Relaxed structures: P63/mmc Ta2AlC(0001) on Ima2 Ca2Al2O5(110)

10 cells of Ta2AlC(0001) on 2 of Ca2Al2O5(110), with [5-4-10] along [1-1-1]; the film is strained by +0.1% and −1.9% in the plane and +1.1% along its normal. The learned potential PET-MAD placed the film on the substrate, for up to three pairs of terminations. DFT then relaxed up to 6 Å on each side of the interface, with the rest of the substrate held and the rest of the film rigid, and the same atoms of each slab alone.

The interface (52 Al, 20 C, 32 Ca, 80 O and 40 Ta atoms), relaxed in r2SCAN+rVV10:
224
Lattice="-2.6071 7.6774 0 -10.4283 0 0 0 0 48" pbc="T T F"
O -10.393 2.185 7.047
O -5.082 2.27 7.147
Ca -7.088 1.222 7.313
Ca -3.099 1.309 7.431
Al -10.337 0.573 7.557
O -11.585 7.491 8.163
O -3.831 7.471 8.256
Al -10.734 3.255 8.441
O -9.04 7.233 8.372
Al -5.371 3.307 8.502
O -10.54 4.955 8.474
O -4.974 4.983 8.549
O -6.425 7.331 8.487
O -2.059 3.001 8.745
Ca -7.726 5.465 8.679
O -7.153 3.1 8.766
Ca -2.574 5.311 8.832
Al -10.364 6.591 9.379
Al -5.143 6.596 9.455
O -9.811 2.605 9.829
O -4.553 2.6 9.946
Ca -5.238 0.393 10.156
Al -8.034 2.541 10.22
Al -2.801 2.521 10.315
Ca -10.419 0.449 10.393
O -7.707 0.859 10.502
O -2.332 0.898 10.647
O -11.701 6.123 10.618
O -9.091 5.987 10.677
O -6.446 6.002 10.703
O -3.833 6.101 10.686
O -7.753 3.698 11.511
O -2.48 3.79 11.474
Ca -10.394 4.21 11.516
Ca -5.186 4.202 11.541
Al -7.775 5.643 11.956
Al -2.547 5.69 11.992
O -5.098 0 12.42
Ca -10.372 7.187 12.369
Ca -5.245 7.177 12.416
O -12.864 7.638 12.501
O -11.688 5.337 13.301
O -9.081 5.346 13.276
O -6.474 5.337 13.301
O -3.867 5.346 13.276
O -10.302 2.938 13.511
O -5.088 2.938 13.511
Al -10.634 1.226 13.613
Al -5.42 1.226 13.613
Ca -7.805 3.332 13.837
Ca -2.591 3.332 13.837
O -7.176 1.109 13.923
O -1.962 1.109 13.923
Al -10.378 4.732 14.499
Al -5.164 4.732 14.499
O -9.783 0.677 15.075
O -4.569 0.677 15.075
Ca -7.805 6.133 15.161
Ca -2.591 6.133 15.161
Al -8.027 0.561 15.386
Al -2.813 0.561 15.386
O -10.302 6.526 15.488
O -5.088 6.526 15.488
O -11.688 4.127 15.698
O -9.081 4.118 15.722
O -6.474 4.127 15.698
O -3.867 4.118 15.722
O -7.695 1.784 16.588
O -2.481 1.784 16.588
Ca -10.412 2.295 16.601
Ca -5.198 2.295 16.601
Al -7.771 3.786 17.023
Al -2.557 3.786 17.023
Ca -10.412 5.276 17.445
Ca -5.198 5.276 17.445
O -7.695 5.787 17.458
O -2.481 5.787 17.458
O -6.474 3.445 18.349
O -1.26 3.445 18.349
O -9.081 3.454 18.324
O -3.867 3.454 18.324
O -10.302 1.045 18.559
O -5.088 1.045 18.559
Al -8.027 7.01 18.661
Al -2.813 7.01 18.661
Ca -7.805 1.439 18.885
Ca -2.591 1.439 18.885
O -9.783 6.894 18.971
O -4.569 6.894 18.971
Al -10.378 2.839 19.547
Al -5.164 2.839 19.547
O -12.39 6.462 20.123
O -7.176 6.462 20.123
Ca -7.805 4.24 20.209
Ca -2.591 4.24 20.209
Al -10.634 6.346 20.433
Al -5.42 6.346 20.433
O -10.302 4.633 20.535
O -5.088 4.633 20.535
O -6.474 2.234 20.746
O -1.26 2.234 20.746
O -9.081 2.225 20.77
O -3.867 2.225 20.77
Ca -5.184 0.404 21.649
O -10.307 7.595 21.602
O -5.076 7.561 21.637
Ca -10.429 0.365 21.704
Al -7.77 1.899 22.075
Al -2.549 1.919 22.098
Ca -10.4 3.369 22.469
Ca -5.168 3.38 22.493
O -7.721 3.848 22.502
O -2.522 3.818 22.474
O -9.064 1.55 23.44
O -6.478 1.557 23.394
O -3.878 1.57 23.361
O -1.208 1.605 23.383
O -2.389 6.599 23.489
O -7.766 6.734 23.517
Al -8.045 5.041 23.71
Al -2.733 4.935 23.753
Ca -10.486 7.144 23.783
Ca -5.193 7.244 23.902
O -9.78 4.929 24.155
O -4.458 4.974 24.299
Al -5.19 0.966 24.594
Al -10.395 1.15 24.726
O -7.12 4.514 25.181
Ca -7.759 2.263 25.33
O -1.909 4.4 25.278
O -3.93 0.195 25.617
O -1.311 0.411 25.643
O -5.177 2.554 25.636
Al -5.416 4.235 25.574
Al -10.595 4.297 25.607
O -9.157 0.069 25.74
O -6.609 0.209 25.691
Ca -2.737 2.089 25.663
O -10.071 2.665 25.76
Ca -3.02 6.278 26.218
Ca -7.714 6.332 26.375
Al -10.468 7.336 26.805
O -10.133 5.521 26.868
O -4.972 5.128 27.068
Ta -4.87 5.506 28.944
Ta -10.005 5.488 28.996
Ta -10.014 2.425 29.148
Ta -2.184 0.889 29.2
Ta -4.835 2.394 29.196
Ta -2.165 3.966 29.225
Ta -7.398 0.907 29.272
Ta -7.422 3.959 29.262
Ta -12.622 7.045 29.275
Ta -7.427 7.077 29.334
C -3.961 3.983 30.344
C -9.166 0.923 30.444
C -1.332 2.431 30.416
C -9.172 3.972 30.408
C -11.747 5.508 30.42
C -6.549 5.508 30.444
C -3.955 7.033 30.425
C -3.928 0.934 30.464
C -6.538 2.461 30.485
C -9.186 7.019 30.457
Ta -5.69 0.915 31.738
Ta -0.479 0.919 31.709
Ta -8.308 2.443 31.713
Ta -3.084 2.45 31.698
Ta -10.908 3.982 31.676
Ta -5.663 3.997 31.683
Ta -8.322 5.5 31.705
Ta -3.111 5.504 31.672
Ta -10.917 7.03 31.71
Ta -5.676 7.043 31.708
Al -7.448 0.907 33.947
Al -2.234 0.907 33.947
Al -10.056 2.442 33.947
Al -4.841 2.442 33.947
Al -7.448 3.978 33.947
Al -2.234 3.978 33.947
Al -10.056 5.513 33.947
Al -4.841 5.513 33.947
Al -12.663 7.049 33.947
Al -7.448 7.049 33.947
Ta -5.697 0.907 36.188
Ta -0.483 0.907 36.188
Ta -8.304 2.442 36.188
Ta -3.09 2.442 36.188
Ta -10.911 3.978 36.188
Ta -5.697 3.978 36.188
Ta -8.304 5.513 36.188
Ta -3.09 5.513 36.188
Ta -10.911 7.049 36.188
Ta -5.697 7.049 36.188
C -9.17 0.907 37.468
C -3.955 0.907 37.468
C -6.562 2.443 37.468
C -1.348 2.443 37.468
C -9.17 3.978 37.468
C -3.955 3.978 37.468
C -11.777 5.514 37.468
C -6.562 5.514 37.468
C -9.17 7.049 37.468
C -3.955 7.049 37.468
Ta -7.425 0.907 38.731
Ta -2.211 0.907 38.731
Ta -10.032 2.442 38.731
Ta -4.818 2.442 38.731
Ta -7.425 3.978 38.731
Ta -2.211 3.978 38.731
Ta -10.032 5.513 38.731
Ta -4.818 5.513 38.731
Ta -12.639 7.049 38.731
Ta -7.425 7.049 38.731
Al -5.69 0.911 40.965
Al -0.476 0.911 40.965
Al -8.297 2.447 40.965
Al -3.083 2.447 40.965
Al -10.904 3.982 40.965
Al -5.69 3.982 40.965
Al -8.297 5.518 40.965
Al -3.083 5.518 40.965
Al -10.904 7.053 40.965
Al -5.69 7.053 40.965

The strained slab of P63/mmc Ta2AlC(0001) alone (20 Al, 20 C and 40 Ta atoms), relaxed in r2SCAN+rVV10:
80
Lattice="-2.6071 7.6774 0 -10.4283 0 0 0 0 25.6" pbc="T T F"
Ta -7.434 0.888 6.947
Ta -2.219 0.888 6.947
Ta -10.04 2.423 6.947
Ta -4.826 2.423 6.947
Ta -7.433 3.959 6.947
Ta -2.219 3.959 6.947
Ta -10.04 5.494 6.947
Ta -4.826 5.494 6.947
Ta -12.648 7.03 6.947
Ta -7.433 7.03 6.947
C -9.184 0.894 8.165
C -3.97 0.894 8.165
C -6.577 2.429 8.165
C -1.363 2.429 8.165
C -9.184 3.965 8.165
C -3.97 3.965 8.165
C -11.791 5.5 8.165
C -6.577 5.5 8.165
C -9.184 7.035 8.165
C -3.97 7.035 8.165
Ta -5.718 0.896 9.441
Ta -0.503 0.896 9.441
Ta -8.325 2.431 9.441
Ta -3.11 2.431 9.441
Ta -10.932 3.967 9.441
Ta -5.718 3.967 9.441
Ta -8.325 5.502 9.441
Ta -3.11 5.502 9.441
Ta -10.932 7.038 9.441
Ta -5.718 7.038 9.441
Al -7.468 0.891 11.688
Al -2.254 0.891 11.688
Al -10.075 2.426 11.688
Al -4.861 2.426 11.688
Al -7.468 3.962 11.688
Al -2.254 3.962 11.688
Al -10.075 5.497 11.688
Al -4.861 5.497 11.688
Al -12.682 7.033 11.688
Al -7.468 7.033 11.688
Ta -5.717 0.891 13.928
Ta -0.502 0.891 13.928
Ta -8.324 2.427 13.928
Ta -3.11 2.427 13.928
Ta -10.931 3.962 13.928
Ta -5.717 3.962 13.928
Ta -8.324 5.498 13.928
Ta -3.11 5.498 13.928
Ta -10.931 7.033 13.928
Ta -5.717 7.033 13.928
C -9.189 0.892 15.209
C -3.975 0.892 15.209
C -6.582 2.427 15.209
C -1.368 2.427 15.209
C -9.189 3.963 15.209
C -3.975 3.963 15.209
C -11.796 5.498 15.209
C -6.582 5.498 15.209
C -9.189 7.034 15.209
C -3.975 7.034 15.209
Ta -7.444 0.891 16.471
Ta -2.23 0.891 16.471
Ta -10.051 2.427 16.471
Ta -4.837 2.427 16.471
Ta -7.444 3.962 16.471
Ta -2.23 3.962 16.471
Ta -10.051 5.498 16.471
Ta -4.837 5.498 16.471
Ta -12.658 7.033 16.471
Ta -7.444 7.033 16.471
Al -5.709 0.895 18.706
Al -0.495 0.895 18.706
Al -8.316 2.431 18.706
Al -3.102 2.431 18.706
Al -10.924 3.966 18.706
Al -5.709 3.966 18.706
Al -8.316 5.502 18.706
Al -3.102 5.502 18.706
Al -10.924 7.037 18.706
Al -5.709 7.037 18.706

The interface (52 Al, 20 C, 32 Ca, 80 O and 40 Ta atoms), relaxed in r2SCAN+rVV10:
224
Lattice="-2.6071 7.6774 0 -10.4283 0 0 0 0 48" pbc="T T F"
O -10.393 2.185 7.117
O -5.082 2.27 7.217
Ca -7.088 1.222 7.383
Ca -3.099 1.309 7.501
Al -10.337 0.573 7.627
O -11.585 7.491 8.233
O -3.831 7.471 8.327
O -9.04 7.233 8.443
Al -10.734 3.255 8.511
O -10.54 4.955 8.544
Al -5.371 3.307 8.572
O -4.974 4.983 8.619
O -6.425 7.331 8.557
Ca -7.726 5.465 8.749
O -2.059 3.001 8.816
O -7.153 3.1 8.836
Ca -2.574 5.311 8.902
Al -10.364 6.591 9.45
Al -5.143 6.596 9.525
O -9.811 2.605 9.899
O -4.553 2.6 10.016
Ca -5.238 0.393 10.226
Al -8.034 2.541 10.29
Al -2.801 2.521 10.385
Ca -10.419 0.449 10.463
O -7.707 0.859 10.572
O -2.332 0.898 10.717
O -9.091 5.987 10.747
O -11.701 6.123 10.689
O -6.446 6.002 10.773
O -3.833 6.101 10.756
O -2.48 3.79 11.544
O -7.753 3.698 11.581
Ca -10.394 4.21 11.587
Ca -5.186 4.202 11.611
Al -7.775 5.643 12.026
Al -2.547 5.69 12.062
Ca -10.372 7.187 12.439
O -5.098 0 12.491
Ca -5.245 7.177 12.486
O -12.864 7.638 12.571
O -9.081 5.346 13.347
O -3.867 5.346 13.347
O -11.688 5.337 13.371
O -6.474 5.337 13.371
O -10.302 2.938 13.581
O -5.088 2.938 13.581
Al -10.634 1.226 13.683
Al -5.42 1.226 13.683
Ca -7.805 3.332 13.907
Ca -2.591 3.332 13.907
O -7.176 1.109 13.994
O -1.962 1.109 13.994
Al -10.378 4.732 14.569
Al -5.164 4.732 14.569
O -9.783 0.677 15.145
O -4.569 0.677 15.145
Ca -7.805 6.133 15.232
Ca -2.591 6.133 15.232
Al -8.027 0.561 15.456
Al -2.813 0.561 15.456
O -10.302 6.526 15.558
O -5.088 6.526 15.558
O -11.688 4.127 15.768
O -9.081 4.118 15.792
O -6.474 4.127 15.768
O -3.867 4.118 15.792
O -7.695 1.784 16.658
O -2.481 1.784 16.658
Ca -10.412 2.295 16.672
Ca -5.198 2.295 16.672
Al -7.771 3.786 17.093
Al -2.557 3.786 17.093
Ca -10.412 5.276 17.515
Ca -5.198 5.276 17.515
O -7.695 5.787 17.529
O -2.481 5.787 17.529
O -6.474 3.445 18.419
O -1.26 3.445 18.419
O -9.081 3.454 18.395
O -3.867 3.454 18.395
O -10.302 1.045 18.629
O -5.088 1.045 18.629
Al -8.027 7.01 18.731
Al -2.813 7.01 18.731
Ca -7.805 1.439 18.955
Ca -2.591 1.439 18.955
O -9.783 6.894 19.041
O -4.569 6.894 19.041
Al -10.378 2.839 19.617
Al -5.164 2.839 19.617
O -12.39 6.462 20.193
O -7.176 6.462 20.193
Ca -7.805 4.24 20.279
Ca -2.591 4.24 20.279
Al -10.634 6.346 20.504
Al -5.42 6.346 20.504
O -10.302 4.633 20.606
O -5.088 4.633 20.606
O -9.081 2.225 20.84
O -6.474 2.234 20.816
O -3.867 2.225 20.84
O -1.26 2.234 20.816
Ca -10.438 0.378 21.748
Ca -5.175 0.407 21.712
O -10.298 7.597 21.66
O -5.077 7.568 21.698
Al -7.771 1.891 22.135
Al -2.552 1.927 22.163
Ca -10.391 3.378 22.557
Ca -5.174 3.383 22.587
O -7.74 3.847 22.583
O -2.535 3.831 22.555
O -3.879 1.581 23.426
O -1.217 1.616 23.448
O -9.065 1.542 23.482
O -6.484 1.528 23.466
O -2.413 6.622 23.522
O -7.711 6.737 23.569
Al -2.741 4.964 23.829
Al -8.033 5.056 23.794
Ca -10.486 7.142 23.831
Ca -5.168 7.223 23.952
O -9.766 4.973 24.272
O -4.446 4.972 24.435
Al -5.176 0.94 24.662
Al -10.379 1.121 24.764
O -7.119 4.505 25.239
O -1.9 4.445 25.338
Ca -7.746 2.259 25.352
Ca -2.684 2.107 25.601
O -3.877 0.23 25.677
O -1.281 0.394 25.689
O -5.222 2.539 25.693
Al -5.425 4.233 25.717
Al -10.601 4.311 25.693
O -9.13 0.059 25.767
O -6.54 0.104 25.767
O -10.09 2.671 25.766
Ca -3.077 6.268 26.353
Ca -7.519 6.326 26.492
Al -10.449 7.321 26.831
O -10.279 5.48 27.116
O -5.147 5.208 27.191
Al -10.423 5.301 28.965
Al -5.269 5.252 28.963
Al -2.566 3.622 29.118
Al -7.825 3.676 29.115
Al -7.845 0.752 29.15
Al -2.573 0.783 29.16
Al -5.136 2.243 29.158
Al -10.461 2.281 29.179
Al -2.531 7.057 29.224
Al -7.825 7.007 29.296
Ta -9.559 3.817 31.343
Ta -4.336 3.816 31.315
Ta -12.166 5.338 31.3
Ta -6.946 5.335 31.335
Ta -4.363 6.873 31.334
Ta -9.562 0.766 31.402
Ta -4.335 0.758 31.423
Ta -6.945 2.265 31.372
Ta -1.742 2.272 31.429
Ta -9.579 6.868 31.367
C -6.103 0.728 32.64
C -0.888 0.723 32.641
C -8.701 2.294 32.641
C -11.315 3.822 32.624
C -6.095 3.808 32.611
C -8.701 5.344 32.612
C -3.486 5.347 32.593
C -11.328 6.877 32.623
C -6.099 6.871 32.63
C -3.496 2.297 32.657
Ta -7.849 0.736 33.908
Ta -2.638 0.729 33.917
Ta -10.455 2.279 33.914
Ta -5.247 2.281 33.911
Ta -7.847 3.814 33.897
Ta -2.639 3.822 33.901
Ta -10.462 5.345 33.893
Ta -5.238 5.341 33.891
Ta -7.852 6.868 33.904
Ta -2.64 6.87 33.896
Al -9.603 0.744 36.131
Al -4.389 0.744 36.131
Al -6.996 2.279 36.131
Al -1.781 2.279 36.131
Al -9.603 3.815 36.131
Al -4.389 3.815 36.131
Al -12.21 5.35 36.131
Al -6.996 5.35 36.131
Al -9.603 6.886 36.131
Al -4.389 6.886 36.131
Ta -7.854 0.747 38.351
Ta -2.64 0.747 38.351
Ta -10.461 2.282 38.351
Ta -5.247 2.282 38.351
Ta -7.854 3.818 38.351
Ta -2.64 3.818 38.351
Ta -10.461 5.353 38.351
Ta -5.247 5.353 38.351
Ta -7.854 6.888 38.351
Ta -2.64 6.888 38.351
C -6.11 0.746 39.635
C -0.896 0.746 39.635
C -8.717 2.282 39.635
C -3.503 2.282 39.635
C -11.324 3.817 39.635
C -6.11 3.817 39.635
C -8.717 5.353 39.635
C -3.503 5.353 39.635
C -11.324 6.888 39.635
C -6.11 6.888 39.635
Ta -9.586 0.747 40.923
Ta -4.372 0.747 40.923
Ta -6.979 2.282 40.923
Ta -1.765 2.282 40.923
Ta -9.586 3.818 40.923
Ta -4.372 3.818 40.923
Ta -12.193 5.353 40.923
Ta -6.979 5.353 40.923
Ta -9.586 6.889 40.923
Ta -4.372 6.889 40.923

The strained slab of P63/mmc Ta2AlC(0001) alone (20 Al, 20 C and 40 Ta atoms), relaxed in r2SCAN+rVV10:
80
Lattice="-2.6071 7.6774 0 -10.4283 0 0 0 0 25.6" pbc="T T F"
Al -7.858 0.783 6.916
Al -2.644 0.783 6.916
Al -10.466 2.319 6.916
Al -5.251 2.319 6.916
Al -7.858 3.854 6.916
Al -2.644 3.854 6.916
Al -10.466 5.389 6.916
Al -5.251 5.389 6.916
Al -7.858 6.925 6.916
Al -2.644 6.925 6.916
Ta -9.596 0.783 9.149
Ta -4.381 0.783 9.149
Ta -6.989 2.318 9.149
Ta -1.774 2.318 9.149
Ta -9.596 3.854 9.149
Ta -4.381 3.854 9.149
Ta -12.203 5.389 9.149
Ta -6.989 5.389 9.149
Ta -9.596 6.925 9.149
Ta -4.381 6.925 9.149
C -6.137 0.786 10.415
C -0.923 0.786 10.415
C -8.744 2.321 10.415
C -3.53 2.321 10.415
C -11.351 3.857 10.415
C -6.137 3.857 10.415
C -8.744 5.392 10.415
C -3.53 5.392 10.415
C -11.351 6.928 10.415
C -6.137 6.928 10.415
Ta -7.885 0.783 11.693
Ta -2.671 0.783 11.693
Ta -10.492 2.319 11.693
Ta -5.278 2.319 11.693
Ta -7.885 3.854 11.693
Ta -2.671 3.854 11.693
Ta -10.492 5.39 11.693
Ta -5.278 5.39 11.693
Ta -7.885 6.925 11.693
Ta -2.671 6.925 11.693
Al -9.632 0.786 13.915
Al -4.418 0.786 13.915
Al -7.025 2.321 13.915
Al -1.811 2.321 13.915
Al -9.632 3.857 13.915
Al -4.418 3.857 13.915
Al -12.239 5.392 13.915
Al -7.025 5.392 13.915
Al -9.632 6.928 13.915
Al -4.418 6.928 13.915
Ta -7.883 0.789 16.135
Ta -2.669 0.789 16.135
Ta -10.49 2.324 16.135
Ta -5.276 2.324 16.135
Ta -7.883 3.86 16.135
Ta -2.669 3.86 16.135
Ta -10.49 5.395 16.135
Ta -5.276 5.395 16.135
Ta -7.883 6.93 16.135
Ta -2.669 6.93 16.135
C -6.139 0.788 17.419
C -0.925 0.788 17.419
C -8.746 2.324 17.419
C -3.532 2.324 17.419
C -11.353 3.859 17.419
C -6.139 3.859 17.419
C -8.746 5.395 17.419
C -3.532 5.395 17.419
C -11.353 6.93 17.419
C -6.139 6.93 17.419
Ta -9.615 0.789 18.707
Ta -4.401 0.789 18.707
Ta -7.008 2.324 18.707
Ta -1.794 2.324 18.707
Ta -9.615 3.86 18.707
Ta -4.401 3.86 18.707
Ta -12.222 5.395 18.707
Ta -7.008 5.395 18.707
Ta -9.615 6.931 18.707
Ta -4.401 6.931 18.707
